Relaxed structures: amorphous As37Ge29Se28S6

A learned potential made each cell by melting and quenching, and DFT then relaxed it at 0 K.

A cell of the glass, with its volume free (As36Ge28S6Se27), relaxed in r2SCAN+rVV10:
97
Lattice="13.6728 0 0 0 13.6728 0 0 0 13.6728" pbc="T T T"
Se 5.664 4.168 0.009
Ge 3.585 3.009 0.114
Se 11.652 4.058 0.076
Se 1.726 4.493 0.155
Se 11.383 7.823 0.289
As 0.07 8.48 0.298
Se 8.027 7.622 0.444
Ge 13.654 2.852 0.489
As 12.274 11.787 0.537
As 0.751 13.002 0.633
Se 9.221 0.952 0.69
As 3.038 10.078 0.748
As 5.485 10.759 0.967
Ge 5.619 0.84 1.753
Ge 10.866 13.326 1.841
Ge 13.387 10.179 2.051
Se 8.569 10.531 2.112
Se 3.568 1.951 2.235
S 0.187 2.494 2.735
Ge 10.951 7.553 2.686
As 8.438 7.653 2.825
As 1.985 10.799 2.882
As 5.36 12.366 2.859
As 8.369 5.126 3.036
As 4.44 5.744 3.109
As 7.389 1.873 3.156
Ge 12.31 0.98 3.286
As 11.874 5.34 3.403
As 4.565 8.24 3.354
As 9.729 12 3.591
Se 12.045 9.336 3.848
Ge 7.532 13.172 3.919
As 2.116 8.501 3.968
Se 13.352 12.727 4.229
Ge 6.387 5.148 4.475
Se 10.573 1.702 4.782
As 9.951 4.862 4.902
Se 3.116 5.172 5.039
As 6.01 2.741 5.09
Se 13.403 6.066 5.05
As 6.038 8.974 5.229
As 3.364 2.782 5.257
Se 3.351 13.174 5.757
Se 9.941 7.175 5.878
Ge 0.96 13.636 5.997
As 2.022 9.715 6.17
As 6.76 13.231 6.312
As 0.288 2.37 6.354
As 6.466 6.816 6.376
Ge 11.721 1.542 6.91
As 7.563 1.89 6.905
Ge 12.055 6.552 7.033
Ge 4.256 9.236 6.977
Se 8.523 11.818 7.055
Se 3.464 3.05 7.663
Ge 8.539 6.255 7.786
Se 11.702 13.007 7.842
Se 1.605 6.177 7.881
As 0.273 12.206 7.871
Ge 12.776 4.289 8.017
As 12.231 8.775 8.095
Ge 3.613 12.825 8.107
As 4.761 7.078 8.163
Ge 0.993 8.463 8.177
Se 10.654 3.05 8.355
Ge 1.391 2.104 8.561
S 4.49 10.774 8.611
S 8.224 8.464 8.668
As 6.078 2.332 9
Se 5.474 0.045 9.327
As 8.057 11.751 9.463
As 1.659 13.468 9.49
As 6.287 8.144 9.866
As 9.108 0.218 10.02
Se 10.327 10.875 9.983
Se 11.72 7.54 10.11
As 0.225 3.54 10.219
Ge 1.846 5.364 10.172
S 1.724 9.094 10.253
S 3.799 4.262 10.494
Se 7.104 6.036 10.742
Ge 9.614 8.632 10.811
Ge 7.434 1.621 11.05
As 11.895 0.741 11.391
Se 8.797 3.477 11.706
Ge 5.03 5.541 11.824
Ge 1.629 7.26 11.792
Ge 13.634 10.199 11.954
Ge 10.076 12.606 12.014
S 3.684 1.293 12.35
Se 3.993 7.5 12.543
As 0.366 1.032 12.567
Se 5.955 11.97 12.595
Ge 10.533 2.234 12.737
As 2.008 11.555 12.743
Ge 5.826 0.684 12.894
Ge 9.434 9.621 13.584

A cell of the glass, with its volume free (As38Ge30S6Se29), relaxed in r2SCAN+rVV10:
103
Lattice="13.9648 0 0 0 13.9648 0 0 0 13.9648" pbc="T T T"
As 4.286 2.18 0.048
As 10.46 10.766 0.086
Se 13.956 11.559 0.123
As 1.884 2.813 0.378
Se 7.045 11.071 0.693
Ge 10.322 8.436 0.918
As 10.028 4.905 1.029
Ge 4.322 6.008 0.988
As 4.877 0.04 1.235
Se 12.699 7.96 1.199
Se 6.048 7.592 1.483
Ge 9.318 1.703 1.605
Se 2.236 6.907 1.572
As 2.548 13.28 1.655
Ge 13.445 10.142 1.936
Ge 3.042 10.888 1.992
Se 7.229 2.672 2.413
S 4.301 4.298 2.438
Se 9.253 13.455 2.408
Ge 0.855 2.112 2.522
As 13.117 0.258 2.635
As 11.521 2.206 2.749
As 8.11 4.891 2.707
S 9.376 8.133 2.938
As 13.298 4.014 2.98
Ge 2.238 5.098 3.272
Se 11.716 10.951 3.329
Se 1.321 9.981 3.412
Se 5.035 10.753 3.365
As 2.519 13.452 4.101
Ge 7.619 0.34 4.209
Ge 11.09 8.836 4.244
As 2.543 1.946 4.251
Se 12.784 7.11 4.366
Ge 4.995 13.114 4.43
Se 9.65 4.459 4.524
Ge 5.689 6.767 4.8
As 13.072 13.868 5.138
Ge 11.413 1.798 5.172
Ge 8.981 2.24 5.399
As 13.005 3.677 5.445
Se 3.331 5.971 5.559
Ge 0.613 1.8 5.738
Ge 3.801 10.342 5.673
Se 8.291 12.507 5.918
Se 5.114 2.106 6.075
Se 5.829 9.001 6.286
S 6.639 5.472 6.503
As 10.283 9.504 6.462
As 12.126 6.468 6.589
As 9.18 7.316 6.576
Ge 4.746 4.379 6.75
S 4.526 12.442 6.736
As 12.547 8.814 7.268
Ge 6.636 13.045 7.508
S 1.721 1.633 7.723
Se 8.538 2.469 7.745
Se 0.411 5.855 7.685
Se 2.377 8.649 7.963
As 6.352 1.537 8.107
Se 12 2.425 8.388
Ge 4.777 8.458 8.367
Se 0.208 11.941 8.43
As 9.075 10.862 8.807
S 4.118 4.433 8.904
Ge 9.067 7.106 8.946
Ge 12.959 4.611 9.048
Ge 0.091 1.543 9.208
As 10.501 13.007 9.172
Ge 5.33 6.257 9.426
Ge 1.628 10.319 9.539
As 11.931 8.371 9.592
As 7.111 12.066 9.761
Se 7.58 5.567 9.979
Ge 5.511 10.087 10.049
As 8.733 0.315 10.243
As 11.254 6.021 10.171
As 3.581 11.577 10.314
As 9.649 9.039 10.438
As 0.31 13.361 10.412
Se 0.563 3.532 10.619
Ge 13.87 9.2 11.007
Ge 11.948 12.802 11.151
As 4.327 7.118 11.527
As 6.414 8.485 11.72
Se 4.186 1.14 11.826
As 10.672 2.267 11.779
Se 0.819 7.242 11.854
Ge 12.39 10.691 12.438
Ge 12.964 2.956 12.495
Ge 12.457 6.795 12.534
As 8.673 13.614 12.599
As 8.462 11.106 12.662
As 3.073 11.919 12.669
Se 4.731 5.093 12.788
As 5.23 13.147 12.882
As 11.052 0.159 13.041
Se 0.432 1.189 13.277
As 9.046 3.095 13.529
Se 9.335 6.737 13.516
As 3.196 9.708 13.803
Se 13.212 4.83 13.855
Ge 5.599 9.309 13.854

A cell of the glass, with its volume free (As36Ge28S6Se27), relaxed in r2SCAN+rVV10:
97
Lattice="13.7239 0 0 0 13.7239 0 0 0 13.7239" pbc="T T T"
As 8.044 10.675 0.109
As 1.621 12.62 0.138
As 2.241 10.133 0.374
As 7.252 13.014 0.355
Ge 4 13.249 0.437
Se 9.031 6.591 0.777
Se 10.695 0.88 0.975
Ge 11.364 6.802 1.253
As 0.176 9.099 1.328
S 12.286 4.734 1.406
Se 4.188 1.633 1.524
Ge 11.324 12.365 1.612
As 5.023 11.43 1.772
As 1.188 6.829 1.924
Se 5.967 5.027 2.608
Ge 1.473 12.463 2.617
As 2.997 10.532 2.752
Se 9.466 11.422 2.828
Ge 7.788 6.496 2.86
Se 7.008 8.785 2.868
Se 1.541 3.597 3.157
As 3.138 7.457 3.281
As 12.991 11.658 3.339
Se 11.513 7.942 3.352
As 13.073 2.179 3.499
As 6.028 12.665 3.63
Ge 4.344 0.735 3.734
Ge 6.87 2.941 3.688
Ge 11.348 4.018 3.949
Ge 13.631 6.928 4.053
Ge 3.331 5.078 4.269
Se 2.175 0.066 4.549
S 8.867 6.261 4.789
As 1.63 8.619 4.83
As 12.223 13.566 4.795
Ge 6.175 9.176 5.014
Ge 10.141 12.206 4.974
Se 5.005 2.38 5.258
Ge 1.081 2.477 5.283
Ge 8.196 4.183 5.467
As 5.042 11.324 5.492
S 10.053 2.906 5.6
As 13.029 5.07 5.569
Se 8.492 13.545 6.019
As 10.377 9.966 6.05
Se 5.263 7.357 6.2
Se 2.695 5.247 6.695
Ge 2.867 7.602 6.685
Se 8.072 9.545 6.689
As 11.401 6.464 6.794
S 0.382 10.872 6.785
Ge 7.105 11.841 6.879
Ge 13.008 12.821 7.076
Se 8.016 5.176 7.868
S 0.605 0.615 8.037
As 13.057 7.605 8.214
As 10.62 2.401 8.365
Ge 10.399 4.891 8.445
Ge 10.562 10.593 8.429
As 3.641 12.527 8.361
Ge 1.812 10.806 8.572
Se 5.146 2.724 8.748
Se 11.335 12.78 8.795
Se 2.624 8.57 8.914
Se 0.058 3.991 9.219
As 6.971 12.479 9.241
S 8.697 1.808 9.428
As 5.193 10.796 9.354
Ge 7.235 3.512 9.481
Se 11.463 8.775 9.634
As 3.596 4.167 9.938
As 8.687 10.793 10.029
Ge 13.018 6.055 10.135
Ge 0.837 13.594 10.206
Se 3.177 0.233 10.278
Ge 12.213 2.514 10.297
As 5.244 5.944 10.341
As 7.837 8.659 10.495
Se 0.555 11.238 10.524
As 10.612 5.91 10.726
Se 6.998 4.713 11.498
As 4.617 11.04 11.739
As 13.188 0.928 11.928
Se 11.095 3.863 11.996
Ge 3.515 2.95 12.175
As 0.491 6.525 12.227
As 3.918 6.886 12.22
Ge 6.508 9.561 12.301
Ge 9.572 11.794 12.306
As 5.538 13.311 12.252
As 9.135 0.472 12.917
As 1.065 2.42 13.074
Ge 13.323 4.418 13.134
As 12.561 8.114 13.158
Se 11.716 11.22 13.284
Se 3.505 4.964 13.61
Se 5.676 7.744 13.63

A cell of the glass, with its volume free (As38Ge30S6Se29), relaxed in r2SCAN+rVV10:
103
Lattice="14.0004 0 0 0 14.0004 0 0 0 14.0004" pbc="T T T"
As 1.039 3.209 0.068
As 10.16 5.429 0.054
As 8.429 1.488 0.199
Ge 5.309 3.12 0.177
As 12.508 0.53 0.334
As 12.372 6.616 0.389
As 8.36 12.111 0.39
As 12.208 12.096 0.606
As 7.518 3.578 1.208
S 2.103 6.877 1.169
As 10.633 1.707 1.337
As 8.323 6.575 1.298
As 9.228 8.834 1.404
As 7.143 10.147 1.372
Se 3.577 2.639 1.744
Se 4.553 12.497 1.702
As 7.561 13.93 1.931
As 1.267 0.246 1.985
As 10.227 11.827 2.035
As 13.825 3.867 2.16
Ge 13.88 12.197 2.453
As 1.375 10.231 2.632
Ge 1.617 5.443 2.841
As 9.858 0.064 3.026
Se 11.982 8.646 3.264
Ge 5.267 10.678 3.261
S 7.279 2.929 3.376
Ge 3.071 13.321 3.364
As 0.218 1.818 3.593
As 3.644 4.239 3.557
Se 10.052 5.459 3.979
Se 6.185 6.423 4.087
Ge 0.122 8.904 4.309
As 2.544 11.236 4.539
Se 12.8 12.449 4.534
Ge 7.829 4.749 4.634
Ge 2.291 2.533 4.744
Se 1.322 6.851 4.747
S 6.5 12.117 4.702
Ge 10.407 7.713 4.76
Se 8.685 9.351 4.791
Se 3.905 0.802 5.066
Ge 7.013 7.948 5.697
As 0.72 12.104 6.004
S 5.159 9.063 6.145
Ge 10.472 1.932 6.235
Ge 12.79 5.268 6.366
As 0.499 9.706 6.609
Ge 5.691 11.239 6.568
Se 1.061 3.026 6.791
As 4.805 3.985 6.838
S 10.771 11.347 6.922
Se 11.218 7.476 6.953
Ge 7.188 4.636 7.056
Se 8.301 1.153 7.342
As 3.704 6.124 7.365
Se 12.412 0.586 7.464
Ge 12.215 9.692 7.465
Se 7.82 6.848 7.63
As 3.684 12.132 7.626
Se 10.949 3.912 7.726
Ge 1.716 4.892 8.171
S 13.911 6.174 8.213
Se 7.178 11.409 8.452
As 3.56 9.834 8.586
Ge 11.288 12.771 8.602
Ge 7.402 2.854 8.755
As 4.916 2.661 8.903
Ge 12.564 2.492 9.141
Ge 5.487 13.266 9.218
Se 4.565 6.657 9.511
Se 9.749 9.198 9.681
Se 2.003 13.969 9.773
As 12.165 9.295 9.883
Ge 5.72 9.89 10.05
As 9.574 13.77 10.072
Se 1.896 10.022 10.316
As 12.602 11.672 10.403
As 1.858 4.061 10.486
Ge 4.295 4.503 10.517
Se 11.415 5.971 10.5
As 10.95 1.656 10.934
Se 8.025 3.177 11.017
Ge 2.555 12.129 11.143
Se 7.587 6.764 11.202
As 1.346 6.339 11.395
Se 4.985 11.965 11.364
As 8.947 10.5 11.522
Ge 7.396 0.895 11.814
As 10.646 12.298 11.809
As 12.738 0.288 11.88
Ge 1.263 0.934 11.984
Ge 9.798 6.766 12.058
Ge 13.08 5.758 12.2
Se 13.068 3.442 12.648
Se 5.09 1.229 12.824
As 4.682 5.173 12.934
Ge 10.033 8.976 13.081
Se 1.714 12.761 13.217
Ge 6.665 6.943 13.391
Ge 2.221 5.4 13.488
Se 12.369 8.961 13.635
Se 5.662 9.117 13.751

A cell of the glass, with its volume free (As36Ge28S6Se27), relaxed in r2SCAN+rVV10:
97
Lattice="13.6003 0 0 0 13.6003 0 0 0 13.6003" pbc="T T T"
Ge 1.163 12.937 0.033
Ge 7.352 9.701 0.061
Ge 9.496 8.546 0.343
S 13.282 11.152 0.44
Ge 2.096 7.848 0.52
As 6.486 6.043 0.835
Se 5.435 0.426 0.902
As 11.854 3.906 0.883
Se 3.359 5.885 0.885
Se 13.375 7.457 0.89
As 9.015 6.265 1.187
Se 11.161 1.654 1.287
As 1.206 3.287 1.292
Ge 13.509 1.121 1.483
Ge 3.973 2.222 1.853
Se 2.885 9.52 2.013
As 8.25 2.895 2.106
Se 10.505 9.483 2.322
Se 6.564 9.999 2.305
As 6.08 4.006 2.38
Ge 7.181 0.729 2.507
Se 9.139 12.958 2.543
As 1.606 12.392 2.616
Ge 0.245 5.84 2.681
Ge 0.547 10.072 2.827
Se 11.58 4.913 2.999
Ge 8.663 10.716 3.182
Ge 2.995 6.548 3.338
As 3.816 12.433 3.669
Se 0.272 0.409 3.772
S 5.15 7.208 3.962
As 3.725 1.255 4.239
Se 2.823 4.306 4.404
Ge 6.31 5.395 4.447
As 6.138 1.459 4.659
As 8.598 6.128 5.04
Se 13.41 6.899 5.036
As 9.36 3.751 5.108
Se 0.893 10.411 5.602
Se 8.975 10.428 5.556
S 10.145 0.566 5.689
Ge 0.887 4.881 5.702
Ge 2.253 8.272 5.652
As 6.205 12.888 5.749
As 12.888 2.965 5.89
Ge 2.982 11.575 5.855
Se 4.558 9.818 6.348
Ge 8.583 12.677 6.355
As 5.707 4.37 6.565
As 11.081 4.403 6.818
As 7.795 3.156 6.983
As 7.736 5.594 7.38
As 2.401 2.742 7.614
As 12.069 8.524 7.555
Se 2.808 12.959 7.843
Ge 10.719 0.738 7.889
Ge 5.139 13.45 7.938
As 1.545 5.037 8.009
As 3.683 6.212 8.063
As 0.056 2.401 8.226
As 13.025 0.035 8.328
As 2.229 8.249 8.276
Se 10.187 7.489 8.639
Se 10.422 3.003 8.702
Se 6.364 8.191 8.668
Se 8.944 12.964 8.703
As 11.532 10.65 8.778
Ge 4.451 9.642 8.932
S 5.527 1.746 9.187
Se 6.112 11.617 9.205
As 0.027 7.922 9.428
Ge 3.566 2.909 9.769
Ge 12.813 4.324 9.985
As 0.063 10.365 9.997
As 9.771 9.398 10.13
As 6.559 5.067 10.408
As 4.092 5.31 10.393
As 7.269 7.417 10.772
Ge 13.266 13.541 10.895
S 1.042 4.994 11.383
Ge 4.143 9.618 11.455
Ge 5.963 12.509 11.518
Se 11.09 12.499 11.462
Se 2.784 1.623 11.627
Se 12.473 2.281 11.564
Ge 6.078 1.427 11.717
Se 8.551 1.504 11.672
Se 2.099 8.48 11.823
As 11.089 8.456 12.029
Ge 12.339 10.564 12.084
S 4.054 11.64 12.363
Ge 1.028 3.079 12.453
As 5.754 8.153 12.588
Se 7.945 11.683 12.56
As 6.119 4.282 12.729
As 10.051 4.986 12.984
Ge 8.316 3.269 13.226

A cell of the glass, with its volume free (As38Ge30S6Se29), relaxed in r2SCAN+rVV10:
103
Lattice="14.0539 0 0 0 14.0539 0 0 0 14.0539" pbc="T T T"
As 2.246 1.209 0.107
Ge 4.581 2.378 0.192
Ge 11.541 0.522 0.391
Se 0.817 6.799 0.486
Se 9.424 13.445 0.486
Se 3.141 9.433 0.594
As 13.166 3.902 0.826
Se 4.748 12.524 0.939
Ge 2.498 5.197 0.964
Se 13.643 10.052 1.229
Ge 1.622 11.585 1.302
As 1.282 3.053 1.625
As 11.296 2.599 1.748
Ge 7.167 8.95 1.74
As 9.322 6.129 1.778
As 13.313 13.559 1.824
Ge 4.998 10.287 1.859
As 6.884 6.463 1.991
As 10.348 8.422 2.173
As 7.714 2.536 2.299
Ge 2.013 7.931 2.258
As 12.032 11.482 2.309
Ge 8.727 0.295 2.563
As 5.277 2.232 2.583
S 3.571 6.262 2.593
Ge 5.262 13.842 2.85
Ge 12.275 1.068 3.422
As 8.658 9.525 3.61
Se 7.24 12.851 3.624
Se 0.121 5.354 4.014
As 11.776 7.446 3.971
Ge 0.992 3.134 4.146
Ge 1.397 9.705 4.068
Ge 9.701 6.098 4.201
Se 4.307 9.728 4.167
Se 10.284 0.155 4.359
S 3.69 13.406 4.449
Se 12.79 11.287 4.602
Ge 7.834 3.121 4.699
Se 6.243 4.906 4.682
S 2.947 2.891 5.097
As 13.374 1.95 5.447
As 9.979 3.979 5.441
As 8.333 7.847 5.358
As 3.694 6.682 5.595
Ge 4.406 11.634 5.699
Ge 1.306 6.338 5.821
S 0.638 8.478 5.868
Ge 10.674 8.475 5.959
As 10.829 11.018 6.029
Se 0.631 0.123 6.16
Se 7.236 1.482 6.312
Ge 2.921 1.007 6.467
Se 6.591 11.538 6.552
As 4.909 4.834 6.71
Se 2.62 11.583 7.205
As 8.75 4.923 7.367
As 3.77 8.054 7.625
As 5.964 6.899 7.712
Se 0.681 5.312 7.848
Se 12.368 11.449 7.816
Se 11.296 7.534 8.105
As 7.796 2.776 8.315
As 11.006 5.098 8.379
As 9.159 13.551 8.508
As 10.021 1.761 8.898
Se 5.294 0.328 9.021
Ge 2.345 6.559 9.027
Ge 6.357 11.303 8.953
Se 7.717 9.273 9.112
Ge 3.804 11.133 9.298
As 0.146 9.403 9.501
Ge 11.107 12.528 9.581
S 3.594 4.875 9.902
Ge 5.413 6.163 9.94
Ge 7.204 13.335 10.307
Se 3.742 13.293 10.446
Se 7.435 5.082 10.541
As 13.124 13.626 10.614
Ge 10.811 5.281 10.92
As 1.303 7.74 10.913
As 2.102 10.059 10.864
S 10.571 10.884 11.012
Se 13.209 4.924 11.183
As 10.427 7.718 11.236
Se 4.834 8.022 11.317
Ge 7.044 8.893 11.328
As 9.568 1.598 11.362
Ge 12.685 10.108 11.389
Ge 11.873 1.108 12.05
Se 1.617 2.386 12.167
Ge 13.369 3.009 12.574
As 9.894 3.708 12.643
Se 6.898 10.879 12.624
As 13.186 12.154 12.647
Ge 7.426 4.085 12.746
Se 6.435 1.865 12.793
As 8.516 7.601 12.798
Se 12.091 8.308 12.854
Se 1.49 12.452 12.998
As 4.086 4.579 13.32
As 6.129 5.964 13.714
As 8.658 9.813 13.971
